Relaxed structures from a DFT study of gaseous Pt(CO)2(NCMe); name: (acetonitrile)dicarbonylplatinum

They can include metastable forms and fragments. An ion may have rearranged or come apart. Learned potentials proposed many of the starting structures.

The neutral form of Pt(CO)2(NCMe) (4 C, 3 H, 1 N, 2 O and 1 Pt atoms, singlet), relaxed in ωB97X-D3(BJ):
11
pbc="F F F"
Pt -1.49 1.253 -0.077
C -2.579 1.152 -1.625
O -3.31 1.2 -2.501
C -1.645 2.426 1.404
O -1.849 3.19 2.228
C 2.19 -1.854 0.114
C 1.073 -0.919 0.057
N 0.197 -0.184 0.013
H 3.13 -1.303 0.058
H 2.154 -2.411 1.051
H 2.129 -2.551 -0.723

The cation of Pt(CO)2(NCMe) (4 C, 3 H, 1 N, 2 O and 1 Pt atoms, charge +1, doublet), relaxed in ωB97X-D3(BJ):
11
pbc="F F F"
Pt -1.387 0.923 -0.612
C -2.859 1.81 -1.472
O -3.729 2.356 -1.926
C -1.557 1.815 1.164
O -1.723 2.361 2.13
C 2.264 -1.841 0.202
C 1.126 -0.971 -0.037
N 0.229 -0.288 -0.229
H 3.049 -1.609 -0.521
H 2.636 -1.678 1.215
H 1.951 -2.88 0.085

The anion of Pt(CO)2(NCMe) (4 C, 3 H, 1 N, 2 O and 1 Pt atoms, charge -1, doublet), relaxed in ωB97X-D3(BJ):
11
pbc="F F F"
Pt -1.675 1.081 0.85
C -2.752 -0.258 1.626
O -3.414 -1.088 2.104
C -0.569 2.39 0.064
O 0.136 3.177 -0.432
C 1.066 -0.54 -0.564
C 2.008 -1.576 -0.979
N 2.752 -2.389 -1.309
H 0.975 -0.505 0.522
H 1.402 0.436 -0.914
H 0.071 -0.729 -0.969

The neutral form of Pt(CO)(NCMe) (3 C, 3 H, 1 N, 1 O and 1 Pt atoms, singlet), relaxed in ωB97X-D3(BJ):
9
pbc="F F F"
Pt -0.788 -0.664 1.972
C -1.429 -1.211 3.585
O -1.831 -1.556 4.598
C 0.85 0.719 -2.13
C 0.333 0.285 -0.84
N -0.072 -0.056 0.173
H 0.993 -0.149 -2.775
H 1.804 1.227 -1.988
H 0.139 1.404 -2.595

The cation of Pt(CO)(NCMe) (3 C, 3 H, 1 N, 1 O and 1 Pt atoms, charge +1, doublet), relaxed in ωB97X-D3(BJ):
9
pbc="F F F"
Pt -0.78 -0.648 1.953
C -1.451 -1.211 3.643
O -1.846 -1.545 4.639
C 0.855 0.713 -2.146
C 0.34 0.286 -0.857
N -0.065 -0.051 0.157
H 0.953 -0.157 -2.798
H 1.831 1.181 -2.003
H 0.162 1.431 -2.588

The anion of Pt(CO)(NCMe) (3 C, 3 H, 1 N, 1 O and 1 Pt atoms, charge -1, doublet), relaxed in ωB97X-D3(BJ):
9
pbc="F F F"
Pt -1.844 -0.494 0.811
C -3.534 -1.065 0.993
O -4.63 -1.436 1.104
C 2.034 0.572 -0.77
C 1.168 0.518 0.482
N 0.03 0.135 0.595
H 2.931 -0.034 -0.62
H 2.361 1.6 -0.946
H 1.485 0.204 -1.649
